Relaxed point defects in Hf6C5 (C2/m)

Each is one defect in a periodic cell, named by the atoms that it adds and removes. Nearby atoms may have rearranged, and its site needn't be the most stable one. Unless it was free, the lattice is the bulk crystal's, which may come from another functional.

One interstitial Zn atom (C30Hf36Zn), relaxed in r2SCAN with the lattice free:
67
Lattice="0 9.8827 0 8.5807 -4.9413 0.0084 0.9768 4.9413 -10.7639" pbc="T T T"
C 6.688 4.933 -10.755
C 6.684 1.664 -10.732
C 0.998 4.933 -10.742
C 0.988 8.239 -10.733
C 6.684 8.201 -10.732
C 3.807 9.874 -10.737
C 0.988 11.509 -10.733
Hf 4.869 4.933 -9.478
Hf 2.009 9.874 -9.466
Hf 7.737 9.874 -9.484
Hf 7.592 3.217 -9.425
Hf 1.883 6.648 -9.426
Hf 7.592 6.649 -9.425
Hf 4.741 8.145 -9.429
Hf 4.741 11.603 -9.429
Hf 1.883 13.1 -9.426
C 8.598 1.636 -8.067
C 5.733 3.288 -8.067
C 5.733 6.578 -8.067
C 2.875 8.224 -8.071
C 8.598 8.229 -8.067
C 2.875 11.524 -8.071
Hf 6.739 1.707 -6.71
Hf 3.867 3.218 -6.716
Hf 0.881 4.933 -6.665
Hf 6.594 4.933 -6.65
Hf 3.867 6.648 -6.716
Hf 1.009 8.145 -6.714
Hf 6.739 8.158 -6.71
Hf 3.741 9.874 -6.676
Hf 1.009 11.603 -6.714
C 7.642 -0.009 -5.38
C 4.762 1.626 -5.409
C 1.911 3.278 -5.382
C 7.647 3.26 -5.403
C 4.752 4.933 -5.4
C 1.911 6.587 -5.382
C 7.647 6.605 -5.403
C 4.762 8.239 -5.409
C 1.943 9.874 -5.405
Hf 8.743 4.933 -4.151
Hf 8.537 -1.731 -4.055
Hf 5.819 -0.009 -4.099
Hf 2.812 1.715 -4.054
Hf 8.537 1.713 -4.055
Hf 5.633 3.137 -4.107
Hf 2.952 4.933 -4.104
Hf 5.633 6.729 -4.107
Hf 2.812 8.151 -4.054
C 6.677 -1.632 -2.685
C 6.677 1.614 -2.685
C 0.978 1.654 -2.691
C 3.795 3.27 -2.688
Zn 6.677 4.933 -2.685
C 3.795 6.596 -2.688
C 0.978 8.211 -2.691
Hf 7.721 -3.154 -1.264
Hf 4.817 -1.731 -1.315
Hf 1.821 -0.009 -1.275
Hf 7.535 -0.009 -1.272
Hf 4.817 1.713 -1.315
Hf 7.721 3.137 -1.264
Hf 1.962 3.209 -1.325
Hf 1.962 6.656 -1.325
Hf 4.611 4.933 -1.22
C 2.862 1.646 0.004
C 2.862 8.22 0.004
